Relaxed crystal structures

WCr47C48 (P-62m), relaxed in r2SCAN:
{"group": "P-62m", "cell": {"a": 9.353, "c": 10.439}, "sites": [["W", "1a", 0, 0, 0], ["Cr", "1b", 0, 0, 0.5], ["Cr", "2c", "1/3", "2/3", 0], ["Cr", "2d", "1/3", "2/3", 0.5], ["Cr", "2e", 0, 0, 0.2532], ["Cr", "3f", 0.4998, 0, 0], ["Cr", "3g", 0.4999, 0, 0.5], ["Cr", "4h", "1/3", "2/3", 0.2504], ["Cr", "6i", 0.4998, 0, 0.2503], ["Cr", "6j", 0.1682, 0.3367, 0], ["Cr", "6k", 0.1669, 0.3338, 0.5], ["Cr", "12l", 0.1672, 0.8324, 0.2508], ["C", "6i", 0.3335, 0, 0.3754], ["C", "6i", 0.3339, 0, 0.1252], ["C", "6i", 0.8281, 0, 0.1292], ["C", "6i", 0.8327, 0, 0.3757], ["C", "12l", 0.1669, 0.6659, 0.1254], ["C", "12l", 0.1667, 0.6663, 0.3753]]}

HfCr47C48 (P-62m), relaxed in r2SCAN:
{"group": "P-62m", "cell": {"a": 9.375, "c": 10.449}, "sites": [["Hf", "1a", 0, 0, 0], ["Cr", "1b", 0, 0, 0.5], ["Cr", "2c", "1/3", "2/3", 0], ["Cr", "2d", "1/3", "2/3", 0.5], ["Cr", "2e", 0, 0, 0.2543], ["Cr", "3f", 0.499, 0, 0], ["Cr", "3g", 0.4995, 0, 0.5], ["Cr", "4h", "1/3", "2/3", 0.2506], ["Cr", "6i", 0.4989, 0, 0.2504], ["Cr", "6j", 0.1694, 0.8293, 0], ["Cr", "6k", 0.167, 0.8328, 0.5], ["Cr", "12l", 0.1673, 0.8311, 0.2512], ["C", "6i", 0.3332, 0, 0.1243], ["C", "6i", 0.3334, 0, 0.3761], ["C", "6i", 0.8225, 0, 0.1349], ["C", "6i", 0.8322, 0, 0.3762], ["C", "12l", 0.1665, 0.6658, 0.3755], ["C", "12l", 0.1668, 0.6646, 0.1258]]}

Cr47SnC48 (P-62m), relaxed in r2SCAN:
{"group": "P-62m", "cell": {"a": 9.381, "c": 10.435}, "sites": [["Cr", "1a", 0, 0, 0], ["Cr", "2c", "1/3", "2/3", 0], ["Cr", "2d", "1/3", "2/3", 0.5], ["Cr", "2e", 0, 0, 0.2482], ["Cr", "3f", 0.5003, 0, 0], ["Cr", "3g", 0.4994, 0, 0.5], ["Cr", "4h", "1/3", "2/3", 0.2495], ["Cr", "6i", 0.4997, 0, 0.2495], ["Cr", "6j", 0.1665, 0.3335, 0], ["Cr", "6k", 0.1694, 0.8293, 0.5], ["Cr", "12l", 0.1678, 0.3362, 0.249], ["Sn", "1b", 0, 0, 0.5], ["C", "6i", 0.3339, 0, 0.1234], ["C", "6i", 0.3339, 0, 0.3755], ["C", "6i", 0.8161, 0, 0.3648], ["C", "6i", 0.8332, 0, 0.1246], ["C", "12l", 0.1673, 0.6648, 0.3744], ["C", "12l", 0.1666, 0.6663, 0.1245]]}

Cr47FeC48 (P-62m), relaxed in r2SCAN:
{"group": "P-62m", "cell": {"a": 9.327, "c": 10.41}, "sites": [["Cr", "1a", 0, 0, 0], ["Cr", "2c", "1/3", "2/3", 0], ["Cr", "2d", "1/3", "2/3", 0.5], ["Cr", "2e", 0, 0, 0.2506], ["Cr", "3f", 0.4995, 0, 0], ["Cr", "3g", 0.4993, 0, 0.5], ["Cr", "4h", "1/3", "2/3", 0.2501], ["Cr", "6i", 0.4994, 0, 0.2501], ["Cr", "6j", 0.1662, 0.8333, 0], ["Cr", "6k", 0.166, 0.3327, 0.5], ["Cr", "12l", 0.1656, 0.8329, 0.2503], ["Fe", "1b", 0, 0, 0.5], ["C", "6i", 0.166, 0, 0.1257], ["C", "6i", 0.1669, 0, 0.377], ["C", "6i", 0.6664, 0, 0.1249], ["C", "6i", 0.6657, 0, 0.3753], ["C", "12l", 0.1669, 0.4994, 0.3751], ["C", "12l", 0.1668, 0.4997, 0.1251]]}

Cr47GeC48 (P-62m), no spin, relaxed in r2SCAN:
{"group": "P-62m", "cell": {"a": 9.356, "c": 10.418}, "sites": [["Cr", "1a", 0, 0, 0], ["Cr", "2c", "1/3", "2/3", 0], ["Cr", "2d", "1/3", "2/3", 0.5], ["Cr", "2e", 0, 0, 0.2506], ["Cr", "3f", 0.5001, 0, 0], ["Cr", "3g", 0.4996, 0, 0.5], ["Cr", "4h", "1/3", "2/3", 0.2497], ["Cr", "6i", 0.4999, 0, 0.2498], ["Cr", "6j", 0.1664, 0.3333, 0], ["Cr", "6k", 0.1682, 0.8314, 0.5], ["Cr", "12l", 0.1672, 0.3346, 0.2498], ["Ge", "1b", 0, 0, 0.5], ["C", "6i", 0.3336, 0, 0.1242], ["C", "6i", 0.3334, 0, 0.3758], ["C", "6i", 0.8237, 0, 0.3684], ["C", "6i", 0.8333, 0, 0.1249], ["C", "12l", 0.167, 0.6656, 0.3747], ["C", "12l", 0.1665, 0.6666, 0.1248]]}

Cr47C48Te (P-62m), no spin, relaxed in r2SCAN:
{"group": "P-62m", "cell": {"a": 9.37, "c": 10.454}, "sites": [["Cr", "1a", 0, 0, 0], ["Cr", "2c", "1/3", "2/3", 0], ["Cr", "2d", "1/3", "2/3", 0.5], ["Cr", "2e", 0, 0, 0.2461], ["Cr", "3f", 0.5001, 0, 0], ["Cr", "3g", 0.5003, 0, 0.5], ["Cr", "4h", "1/3", "2/3", 0.2494], ["Cr", "6i", 0.5001, 0, 0.2496], ["Cr", "6j", 0.1668, 0.3342, 0], ["Cr", "6k", 0.1697, 0.8305, 0.5], ["Cr", "12l", 0.1679, 0.3365, 0.2489], ["Te", "1b", 0, 0, 0.5], ["C", "6i", 0.3342, 0, 0.1239], ["C", "6i", 0.3346, 0, 0.3753], ["C", "6i", 0.8192, 0, 0.363], ["C", "6i", 0.8325, 0, 0.1237], ["C", "12l", 0.1673, 0.6653, 0.3746], ["C", "12l", 0.1667, 0.6662, 0.1245]]}

Cr47C48Se (P-62m), no spin, relaxed in r2SCAN:
{"group": "P-62m", "cell": {"a": 9.357, "c": 10.441}, "sites": [["Cr", "1a", 0, 0, 0], ["Cr", "2c", "1/3", "2/3", 0], ["Cr", "2d", "1/3", "2/3", 0.5], ["Cr", "2e", 0, 0, 0.2474], ["Cr", "3f", 0.5002, 0, 0], ["Cr", "3g", 0.5009, 0, 0.5], ["Cr", "4h", "1/3", "2/3", 0.2496], ["Cr", "6i", 0.5002, 0, 0.2499], ["Cr", "6j", 0.1666, 0.334, 0], ["Cr", "6k", 0.1682, 0.8317, 0.5], ["Cr", "12l", 0.1675, 0.3358, 0.2494], ["Se", "1b", 0, 0, 0.5], ["C", "6i", 0.3341, 0, 0.124], ["C", "6i", 0.3345, 0, 0.3758], ["C", "6i", 0.8215, 0, 0.364], ["C", "6i", 0.8329, 0, 0.124], ["C", "12l", 0.1672, 0.666, 0.375], ["C", "12l", 0.1667, 0.6665, 0.1247]]}

Cr47C48P (P-62m), no spin, relaxed in r2SCAN:
{"group": "P-62m", "cell": {"a": 9.336, "c": 10.415}, "sites": [["Cr", "1a", 0, 0, 0], ["Cr", "2c", "1/3", "2/3", 0], ["Cr", "2d", "1/3", "2/3", 0.5], ["Cr", "2e", 0, 0, 0.2504], ["Cr", "3f", 0.5, 0, 0], ["Cr", "3g", 0.5003, 0, 0.5], ["Cr", "4h", "1/3", "2/3", 0.2498], ["Cr", "6i", 0.5001, 0, 0.2501], ["Cr", "6j", 0.1665, 0.3335, 0], ["Cr", "6k", 0.1676, 0.8332, 0.5], ["Cr", "12l", 0.1669, 0.3337, 0.2502], ["P", "1b", 0, 0, 0.5], ["C", "6i", 0.3335, 0, 0.1248], ["C", "6i", 0.3335, 0, 0.3757], ["C", "6i", 0.8306, 0, 0.371], ["C", "6i", 0.8329, 0, 0.1247], ["C", "12l", 0.1667, 0.6662, 0.3749], ["C", "12l", 0.1665, 0.6667, 0.125]]}

Cr47C48P (P-62m), relaxed in PBEsol:
{"group": "P-62m", "cell": {"a": 9.264, "c": 10.4}, "sites": [["Cr", "1a", 0, 0, 0], ["Cr", "2c", "1/3", "2/3", 0], ["Cr", "2d", "1/3", "2/3", 0.5], ["Cr", "2e", 0, 0, 0.2502], ["Cr", "3f", 0.5, 0, 0], ["Cr", "3g", 0.5003, 0, 0.5], ["Cr", "4h", "1/3", "2/3", 0.2498], ["Cr", "6i", 0.5001, 0, 0.2501], ["Cr", "6j", 0.1666, 0.3335, 0], ["Cr", "6k", 0.1666, 0.3342, 0.5], ["Cr", "12l", 0.1667, 0.8331, 0.2502], ["C", "6i", 0.3335, 0, 0.1249], ["C", "6i", 0.3336, 0, 0.3756], ["C", "6i", 0.8305, 0, 0.3712], ["C", "6i", 0.8329, 0, 0.1247], ["C", "12l", 0.1667, 0.6662, 0.3749], ["C", "12l", 0.1666, 0.6667, 0.125], ["P", "1b", 0, 0, 0.5]]}

Cr47SiC48 (P-62m), relaxed in PBEsol:
{"group": "P-62m", "cell": {"a": 9.268, "c": 10.401}, "sites": [["Cr", "1a", 0, 0, 0], ["Cr", "2c", "1/3", "2/3", 0], ["Cr", "2d", "1/3", "2/3", 0.5], ["Cr", "2e", 0, 0, 0.251], ["Cr", "3f", 0.4999, 0, 0], ["Cr", "3g", 0.4997, 0, 0.5], ["Cr", "4h", "1/3", "2/3", 0.2498], ["Cr", "6i", 0.4999, 0, 0.25], ["Cr", "6j", 0.1665, 0.3333, 0], ["Cr", "6k", 0.1672, 0.3345, 0.5], ["Cr", "12l", 0.1665, 0.8329, 0.2501], ["Si", "1b", 0, 0, 0.5], ["C", "6i", 0.3334, 0, 0.1247], ["C", "6i", 0.3331, 0, 0.3756], ["C", "6i", 0.8301, 0, 0.3712], ["C", "6i", 0.8331, 0, 0.1249], ["C", "12l", 0.1665, 0.6666, 0.1249], ["C", "12l", 0.1667, 0.666, 0.3748]]}

Cr47C48S (P-62m), relaxed in PBEsol:
{"group": "P-62m", "cell": {"a": 9.272, "c": 10.411}, "sites": [["Cr", "1a", 0, 0, 0], ["Cr", "2c", "1/3", "2/3", 0], ["Cr", "2d", "1/3", "2/3", 0.5], ["Cr", "2e", 0, 0, 0.249], ["Cr", "3f", 0.4999, 0, 0], ["Cr", "3g", 0.499, 0, 0.5], ["Cr", "4h", "1/3", "2/3", 0.2498], ["Cr", "6i", 0.4998, 0, 0.2501], ["Cr", "6j", 0.1666, 0.8328, 0], ["Cr", "6k", 0.167, 0.8324, 0.5], ["Cr", "12l", 0.1672, 0.8325, 0.2498], ["C", "6i", 0.167, 0, 0.1246], ["C", "6i", 0.1742, 0, 0.3674], ["C", "6i", 0.6661, 0, 0.1244], ["C", "6i", 0.6658, 0, 0.3758], ["C", "12l", 0.1667, 0.5001, 0.1249], ["C", "12l", 0.1669, 0.5006, 0.375], ["S", "1b", 0, 0, 0.5]]}

Cr47C48Sb (P-62m), relaxed in r2SCAN:
{"group": "P-62m", "cell": {"a": 9.374, "c": 10.446}, "sites": [["Cr", "1a", 0, 0, 0], ["Cr", "2c", "1/3", "2/3", 0], ["Cr", "2d", "1/3", "2/3", 0.5], ["Cr", "2e", 0, 0, 0.2466], ["Cr", "3f", 0.5001, 0, 0], ["Cr", "3g", 0.4996, 0, 0.5], ["Cr", "4h", "1/3", "2/3", 0.2494], ["Cr", "6i", 0.4998, 0, 0.2496], ["Cr", "6j", 0.1667, 0.334, 0], ["Cr", "6k", 0.1695, 0.83, 0.5], ["Cr", "12l", 0.1679, 0.3362, 0.249], ["C", "6i", 0.334, 0, 0.1237], ["C", "6i", 0.3339, 0, 0.3754], ["C", "6i", 0.8192, 0, 0.3638], ["C", "6i", 0.8327, 0, 0.1239], ["C", "12l", 0.1672, 0.665, 0.3745], ["C", "12l", 0.1666, 0.6662, 0.1245], ["Sb", "1b", 0, 0, 0.5]]}

Cr47MnC48 (P-62m), relaxed in r2SCAN:
{"group": "P-62m", "cell": {"a": 9.327, "c": 10.412}, "sites": [["Cr", "1a", 0, 0, 0], ["Cr", "2c", "1/3", "2/3", 0], ["Cr", "2d", "1/3", "2/3", 0.5], ["Cr", "2e", 0, 0, 0.2503], ["Cr", "3f", 0.5003, 0, 0], ["Cr", "3g", 0.5004, 0, 0.5], ["Cr", "4h", "1/3", "2/3", 0.2501], ["Cr", "6i", 0.5003, 0, 0.25], ["Cr", "6j", 0.1664, 0.3331, 0], ["Cr", "6k", 0.1663, 0.8335, 0.5], ["Cr", "12l", 0.1661, 0.333, 0.2502], ["Mn", "1b", 0, 0, 0.5], ["C", "6i", 0.3335, 0, 0.125], ["C", "6i", 0.3338, 0, 0.3751], ["C", "6i", 0.8337, 0, 0.1254], ["C", "6i", 0.8339, 0, 0.3766], ["C", "12l", 0.1667, 0.6669, 0.1251], ["C", "12l", 0.1668, 0.6672, 0.3751]]}

Cr47C48As (P-62m), relaxed in r2SCAN:
{"group": "P-62m", "cell": {"a": 9.352, "c": 10.43}, "sites": [["Cr", "1a", 0, 0, 0], ["Cr", "2c", "1/3", "2/3", 0], ["Cr", "2d", "1/3", "2/3", 0.5], ["Cr", "2e", 0, 0, 0.2486], ["Cr", "3f", 0.5001, 0, 0], ["Cr", "3g", 0.5001, 0, 0.5], ["Cr", "4h", "1/3", "2/3", 0.2497], ["Cr", "6i", 0.5, 0, 0.2499], ["Cr", "6j", 0.1666, 0.3337, 0], ["Cr", "6k", 0.168, 0.8318, 0.5], ["Cr", "12l", 0.1672, 0.3349, 0.2497], ["C", "6i", 0.3338, 0, 0.1242], ["C", "6i", 0.3338, 0, 0.3757], ["C", "6i", 0.8242, 0, 0.3666], ["C", "6i", 0.8329, 0, 0.1243], ["C", "12l", 0.1666, 0.6665, 0.1248], ["C", "12l", 0.167, 0.6658, 0.3749], ["As", "1b", 0, 0, 0.5]]}

MoCr47C48 (P-62m), relaxed in r2SCAN:
{"group": "P-62m", "cell": {"a": 9.351, "c": 10.437}, "sites": [["Mo", "1a", 0, 0, 0], ["Cr", "1b", 0, 0, 0.5], ["Cr", "2c", "1/3", "2/3", 0], ["Cr", "2d", "1/3", "2/3", 0.5], ["Cr", "2e", 0, 0, 0.253], ["Cr", "3f", 0.5002, 0, 0], ["Cr", "3g", 0.5001, 0, 0.5], ["Cr", "4h", "1/3", "2/3", 0.2503], ["Cr", "6i", 0.5002, 0, 0.2502], ["Cr", "6j", 0.1681, 0.3364, 0], ["Cr", "6k", 0.1669, 0.3338, 0.5], ["Cr", "12l", 0.1672, 0.3347, 0.2507], ["C", "6i", 0.1672, 0, 0.3756], ["C", "6i", 0.172, 0, 0.1289], ["C", "6i", 0.6662, 0, 0.125], ["C", "6i", 0.6665, 0, 0.3754], ["C", "12l", 0.1667, 0.5003, 0.3752], ["C", "12l", 0.1669, 0.5009, 0.1253]]}

MoCr47C48 (P-62m), relaxed in PBEsol:
{"group": "P-62m", "cell": {"a": 9.279, "c": 10.422}, "sites": [["Mo", "1a", 0, 0, 0], ["Cr", "1b", 0, 0, 0.5], ["Cr", "2c", "1/3", "2/3", 0], ["Cr", "2d", "1/3", "2/3", 0.5], ["Cr", "2e", 0, 0, 0.2526], ["Cr", "3f", 0.5002, 0, 0], ["Cr", "3g", 0.5001, 0, 0.5], ["Cr", "4h", "1/3", "2/3", 0.2503], ["Cr", "6i", 0.5002, 0, 0.2503], ["Cr", "6j", 0.1681, 0.3364, 0], ["Cr", "6k", 0.1668, 0.3337, 0.5], ["Cr", "12l", 0.1673, 0.3347, 0.2507], ["C", "6i", 0.1672, 0, 0.3755], ["C", "6i", 0.1721, 0, 0.1288], ["C", "6i", 0.6663, 0, 0.1251], ["C", "6i", 0.6665, 0, 0.3754], ["C", "12l", 0.1667, 0.5003, 0.3752], ["C", "12l", 0.1668, 0.5009, 0.1254]]}

ZrCr47C48 (P-62m), relaxed in r2SCAN:
{"group": "P-62m", "cell": {"a": 9.38, "c": 10.451}, "sites": [["Zr", "1a", 0, 0, 0], ["Cr", "1b", 0, 0, 0.5], ["Cr", "2c", "1/3", "2/3", 0], ["Cr", "2d", "1/3", "2/3", 0.5], ["Cr", "2e", 0, 0, 0.255], ["Cr", "3f", 0.4991, 0, 0], ["Cr", "3g", 0.4995, 0, 0.5], ["Cr", "4h", "1/3", "2/3", 0.2507], ["Cr", "6i", 0.4989, 0, 0.2504], ["Cr", "6j", 0.1697, 0.8288, 0], ["Cr", "6k", 0.167, 0.8328, 0.5], ["Cr", "12l", 0.1675, 0.8309, 0.2512], ["C", "6i", 0.3333, 0, 0.1242], ["C", "6i", 0.3335, 0, 0.3762], ["C", "6i", 0.8213, 0, 0.1355], ["C", "6i", 0.8321, 0, 0.3762], ["C", "12l", 0.1665, 0.6658, 0.3755], ["C", "12l", 0.1669, 0.6645, 0.1258]]}
